Relaxed structures: Pnnm CuSe2(010) on Im-3m K(100)

6 cells of CuSe2(010) on 4 of K(100), with [001] along [01-1]; the film is strained by +0.4% and −0.1% in the plane and +0.2% along its normal. The learned potential PET-MAD placed the film on the substrate, for up to three pairs of terminations. DFT then relaxed up to 6 Å on each side of the interface, with the rest of the substrate held and the rest of the film rigid, and the same atoms of each slab alone.

The interface (24 Cu, 20 K and 48 Se atoms), relaxed in r2SCAN+rVV10:
92
Lattice="5.304 5.304 0 -10.608 10.608 0 0 0 35.84" pbc="T T F"
K -5.303 5.303 6.804
K 0.001 5.303 6.804
K -10.607 10.607 6.804
K -5.303 10.607 6.804
K -2.651 7.951 9.454
K 2.653 7.951 9.454
K -7.955 13.255 9.454
K -2.651 13.255 9.454
K 0 0 12.102
K -5.304 5.304 12.102
K 0 5.304 12.102
K -5.304 10.608 12.102
K -2.69 10.213 15.52
K -5.53 7.938 15.894
K -7.661 10.453 15.993
K -4.889 13.18 16.014
K 2.649 5.387 16.316
K -0.011 2.421 16.381
K -2.988 5.337 16.536
K -0.309 7.901 16.686
Se -7.651 13.129 17.253
Se -5.009 10.584 17.592
Se -0.708 10.904 17.786
Se 0.048 5.043 18.139
Se -3.226 8.261 18.175
Se 2.587 7.881 18.302
Se -9.621 9.84 18.299
Se -7.813 8.097 18.355
Cu -2.998 10.994 18.873
Se -1.044 1.056 19.145
Cu 3.832 3.927 19.064
Cu -5.548 8.764 19.09
Cu -9.03 12.137 19.081
Cu -2.115 4.73 19.371
Se -4.642 4.696 19.52
Cu 0.475 7.57 19.531
Se 1.424 3.874 19.777
Se -1.877 7.111 19.784
Se -5.119 7.828 21.245
Se -2.477 10.427 21.187
Se -8.558 11.256 21.321
Se -5.945 13.864 21.287
Se -1.601 4.104 21.588
Se 1.125 6.796 21.622
Cu -0.104 10.668 22.028
Cu -2.694 7.979 22.065
Cu 0.856 4.367 22.168
Cu -6.263 11.582 22.21
Cu -3.624 14.22 22.202
Cu 3.529 7.017 22.253
Se -6.492 9.161 22.612
Se -3.831 11.783 22.565
Se 0.644 1.959 22.717
Se 3.311 4.606 22.705
Se -3.038 5.535 22.804
Se -0.294 8.26 22.824
Se 0.163 5.103 24.529
Se 2.815 7.755 24.529
Se -3.373 8.639 24.529
Se -0.721 11.291 24.529
Se -6.909 12.175 24.529
Se -4.257 14.827 24.529
Cu 1.284 1.334 25.255
Cu 3.936 3.986 25.255
Cu -2.252 4.87 25.255
Cu 0.4 7.522 25.255
Cu -5.788 8.406 25.255
Cu -3.136 11.058 25.255
Se 1.51 3.757 25.889
Se 4.162 6.409 25.889
Se -2.026 7.293 25.889
Se 0.626 9.945 25.889
Se -5.562 10.829 25.889
Se -2.91 13.481 25.889
Se -1.638 4.255 27.805
Se 1.013 6.907 27.805
Se -5.175 7.791 27.805
Se -2.522 10.443 27.805
Se -8.711 11.327 27.805
Se -6.059 13.979 27.805
Cu 0.863 4.407 28.169
Cu 3.515 7.059 28.169
Cu -2.673 7.943 28.169
Cu -0.021 10.595 28.169
Cu -6.209 11.479 28.169
Cu -3.557 14.131 28.169
Se 0.497 2.119 29.078
Se 3.149 4.771 29.078
Se -3.039 5.655 29.078
Se -0.387 8.307 29.078
Se -6.575 9.191 29.078
Se -3.923 11.843 29.078

The strained slab of Pnnm CuSe2(010) alone (24 Cu and 48 Se atoms), relaxed in r2SCAN+rVV10:
72
Lattice="5.304 5.304 0 -10.608 10.608 0 0 0 24" pbc="T T F"
Se 0.045 5.218 6.546
Se 2.697 7.87 6.546
Se -3.491 8.754 6.546
Se -0.839 11.406 6.546
Se -7.027 12.29 6.545
Se -4.375 14.942 6.545
Cu 1.305 1.305 7.441
Cu 3.957 3.957 7.441
Cu -2.231 4.841 7.441
Cu 0.421 7.494 7.441
Cu -5.767 8.378 7.441
Cu -3.115 11.03 7.441
Se 1.49 3.772 7.737
Se 4.142 6.424 7.737
Se -2.046 7.308 7.738
Se 0.606 9.961 7.738
Se -5.582 10.845 7.737
Se -2.93 13.497 7.738
Se -1.581 4.191 9.751
Se 1.071 6.843 9.751
Se -5.117 7.727 9.751
Se -2.465 10.379 9.751
Se -8.653 11.263 9.751
Se -6.001 13.915 9.751
Cu 0.834 4.428 10.42
Cu 3.486 7.08 10.421
Cu -2.702 7.964 10.42
Cu -0.05 10.616 10.421
Cu -6.238 11.5 10.42
Cu -3.586 14.152 10.421
Se 0.587 2.023 11.074
Se 3.239 4.675 11.073
Se -2.949 5.559 11.074
Se -0.297 8.211 11.074
Se -6.485 9.095 11.074
Se -3.833 11.747 11.074
Se 0.15 5.11 12.862
Se 2.802 7.762 12.862
Se -3.386 8.646 12.862
Se -0.734 11.298 12.862
Se -6.922 12.182 12.862
Se -4.27 14.834 12.862
Cu 1.27 1.341 13.588
Cu 3.922 3.993 13.588
Cu -2.266 4.877 13.588
Cu 0.386 7.529 13.588
Cu -5.802 8.413 13.588
Cu -3.15 11.065 13.588
Se 1.497 3.764 14.221
Se 4.149 6.416 14.221
Se -2.039 7.3 14.221
Se 0.613 9.952 14.221
Se -5.575 10.836 14.221
Se -2.923 13.488 14.221
Se -1.652 4.262 16.138
Se 1 6.914 16.138
Se -5.188 7.798 16.138
Se -2.536 10.45 16.138
Se -8.724 11.334 16.138
Se -6.072 13.986 16.138
Cu 0.849 4.414 16.502
Cu 3.501 7.066 16.502
Cu -2.687 7.95 16.502
Cu -0.035 10.602 16.502
Cu -6.223 11.486 16.502
Cu -3.571 14.138 16.502
Se 0.484 2.127 17.411
Se 3.136 4.779 17.411
Se -3.052 5.663 17.411
Se -0.4 8.315 17.411
Se -6.588 9.199 17.411
Se -3.936 11.851 17.411
